Relaxed structures: Ba2Ga3Si

In Ba2Ga3Si, one Si atom in 4 was replaced by Al, Cu or Sb. All runs used one cell of 24 atoms, in which the atoms and the lattice relaxed.

Ba2Ga3Si (P-6m2), relaxed in HSE06:
{"group": "P-6m2", "cell": {"a": 4.338, "c": 10.313}, "sites": [["Ba", "2i", "2/3", "1/3", 0.2513], ["Ga", "1a", 0, 0, 0], ["Ga", "1b", 0, 0, 0.5], ["Ga", "1c", "1/3", "2/3", 0], ["Si", "1d", "1/3", "2/3", 0.5]]}

Al substituting for Si in Ba2Ga3Si (P-6m2), 1 in 4, relaxed in r2SCAN:
{"group": "P-6m2", "cell": {"a": 8.704, "c": 10.328}, "sites": [["Al", "1b", 0, 0, 0.5], ["Ba", "2i", "2/3", "1/3", 0.2529], ["Ba", "6n", 0.1685, 0.337, 0.2494], ["Ga", "1a", 0, 0, 0], ["Ga", "1c", "1/3", "2/3", 0], ["Ga", "1d", "1/3", "2/3", 0.5], ["Ga", "3j", 0.3337, 0.1668, 0], ["Ga", "3j", 0.5006, 0.0012, 0], ["Ga", "3k", 0.3345, 0.1672, 0.5], ["Si", "3k", 0.5019, 0.0038, 0.5]]}

Al substituting for Si in Ba2Ga3Si (P-6m2), 1 in 4, relaxed in PBEsol:
{"group": "P-6m2", "cell": {"a": 8.645, "c": 10.088}, "sites": [["Al", "1b", 0, 0, 0.5], ["Ba", "2i", "2/3", "1/3", 0.2535], ["Ba", "6n", 0.1686, 0.3371, 0.2503], ["Ga", "1a", 0, 0, 0], ["Ga", "1c", "1/3", "2/3", 0], ["Ga", "1d", "1/3", "2/3", 0.5], ["Ga", "3j", 0.3335, 0.1668, 0], ["Ga", "3j", 0.5007, 0.0013, 0], ["Ga", "3k", 0.3354, 0.1677, 0.5], ["Si", "3k", 0.5016, 0.0032, 0.5]]}

Al substituting for Si in Ba2Ga3Si (P-6m2), 1 in 4, relaxed in HSE06:
{"group": "P-6m2", "cell": {"a": 8.74, "c": 10.322}, "sites": [["Al", "1b", 0, 0, 0.5], ["Ba", "2i", "2/3", "1/3", 0.2534], ["Ba", "6n", 0.1685, 0.337, 0.2499], ["Ga", "1a", 0, 0, 0], ["Ga", "1c", "1/3", "2/3", 0], ["Ga", "1d", "1/3", "2/3", 0.5], ["Ga", "3j", 0.3337, 0.1668, 0], ["Ga", "3j", 0.5005, 0.001, 0], ["Ga", "3k", 0.3346, 0.1673, 0.5], ["Si", "3k", 0.5018, 0.0037, 0.5]]}

Cu substituting for Si in Ba2Ga3Si (P-6m2), 1 in 4, relaxed in r2SCAN:
{"group": "P-6m2", "cell": {"a": 8.703, "c": 10.231}, "sites": [["Ba", "2i", "2/3", "1/3", 0.2533], ["Ba", "6n", 0.1662, 0.3324, 0.2551], ["Cu", "1b", 0, 0, 0.5], ["Ga", "1a", 0, 0, 0], ["Ga", "1c", "1/3", "2/3", 0], ["Ga", "1d", "1/3", "2/3", 0.5], ["Ga", "3j", 0, 0.5, 0], ["Ga", "3j", 0.3331, 0.1666, 0], ["Ga", "3k", 0.3228, 0.1614, 0.5], ["Si", "3k", 0.5032, 0.0063, 0.5]]}

Cu substituting for Si in Ba2Ga3Si (P-6m2), 1 in 4, relaxed in PBEsol:
{"group": "P-6m2", "cell": {"a": 8.638, "c": 10.006}, "sites": [["Ba", "2i", "2/3", "1/3", 0.2531], ["Ba", "6n", 0.1662, 0.3324, 0.2556], ["Cu", "1b", 0, 0, 0.5], ["Ga", "1a", 0, 0, 0], ["Ga", "1c", "1/3", "2/3", 0], ["Ga", "1d", "1/3", "2/3", 0.5], ["Ga", "3j", 0.0002, 0.5001, 0], ["Ga", "3j", 0.333, 0.1665, 0], ["Ga", "3k", 0.3231, 0.1616, 0.5], ["Si", "3k", 0.5031, 0.0062, 0.5]]}

Cu substituting for Si in Ba2Ga3Si (P-6m2), 1 in 4, relaxed in HSE06:
{"group": "P-6m2", "cell": {"a": 8.759, "c": 10.21}, "sites": [["Ba", "2i", "2/3", "1/3", 0.2539], ["Ba", "6n", 0.1662, 0.3324, 0.2565], ["Cu", "1b", 0, 0, 0.5], ["Ga", "1a", 0, 0, 0], ["Ga", "1c", "1/3", "2/3", 0], ["Ga", "1d", "1/3", "2/3", 0.5], ["Ga", "3j", 0.0003, 0.5002, 0], ["Ga", "3j", 0.3329, 0.1664, 0], ["Ga", "3k", 0.3241, 0.162, 0.5], ["Si", "3k", 0.5033, 0.0066, 0.5]]}

Sb substituting for Si in Ba2Ga3Si (P-6m2), 1 in 4, relaxed in r2SCAN:
{"group": "P3m1", "cell": {"a": 8.725, "c": 10.376}, "sites": [["Ba", "1c", "2/3", "1/3", 0.25], ["Ba", "1c", "2/3", "1/3", 0.7601], ["Ba", "3d", 0.1667, 0.3335, 0.7452], ["Ba", "3d", 0.1678, 0.3356, 0.2467], ["Ga", "1a", 0, 0, 0.0008], ["Ga", "1b", "1/3", "2/3", 0.5142], ["Ga", "1b", "1/3", "2/3", 0.9947], ["Ga", "3d", 0.0006, 0.5003, 0.0021], ["Ga", "3d", 0.3323, 0.1662, 0.9953], ["Ga", "3d", 0.359, 0.1795, 0.5358], ["Sb", "1a", 0, 0, 0.4795], ["Si", "3d", 0.0018, 0.5009, 0.4733]]}

Sb substituting for Si in Ba2Ga3Si (P-6m2), 1 in 4, relaxed in PBEsol:
{"group": "P3m1", "cell": {"a": 8.664, "c": 10.145}, "sites": [["Ba", "1c", "2/3", "1/3", 0.2504], ["Ba", "1c", "2/3", "1/3", 0.76], ["Ba", "3d", 0.1671, 0.3342, 0.7449], ["Ba", "3d", 0.1676, 0.3352, 0.2472], ["Ga", "1a", 0, 0, 0.0017], ["Ga", "1b", "1/3", "2/3", 0.5157], ["Ga", "1b", "1/3", "2/3", 0.9921], ["Ga", "3d", 0.0005, 0.5003, 0.005], ["Ga", "3d", 0.3322, 0.1661, 0.9918], ["Ga", "3d", 0.359, 0.1795, 0.5365], ["Sb", "1a", 0, 0, 0.4806], ["Si", "3d", 0.0021, 0.501, 0.4727]]}

Sb substituting for Si in Ba2Ga3Si (P-6m2), 1 in 4, relaxed in HSE06:
{"group": "P3m1", "cell": {"a": 8.757, "c": 10.372}, "sites": [["Ba", "1c", "2/3", "1/3", 0.2524], ["Ba", "1c", "2/3", "1/3", 0.7597], ["Ba", "3d", 0.1665, 0.3329, 0.7438], ["Ba", "3d", 0.1676, 0.3351, 0.248], ["Ga", "1a", 0, 0, 0.0004], ["Ga", "1b", "1/3", "2/3", 0.511], ["Ga", "1b", "1/3", "2/3", 0.9943], ["Ga", "3d", 0.0006, 0.5003, 0.0025], ["Ga", "3d", 0.3324, 0.1662, 0.9945], ["Ga", "3d", 0.3578, 0.1789, 0.5389], ["Sb", "1a", 0, 0, 0.4776], ["Si", "3d", 0.0023, 0.5011, 0.472]]}
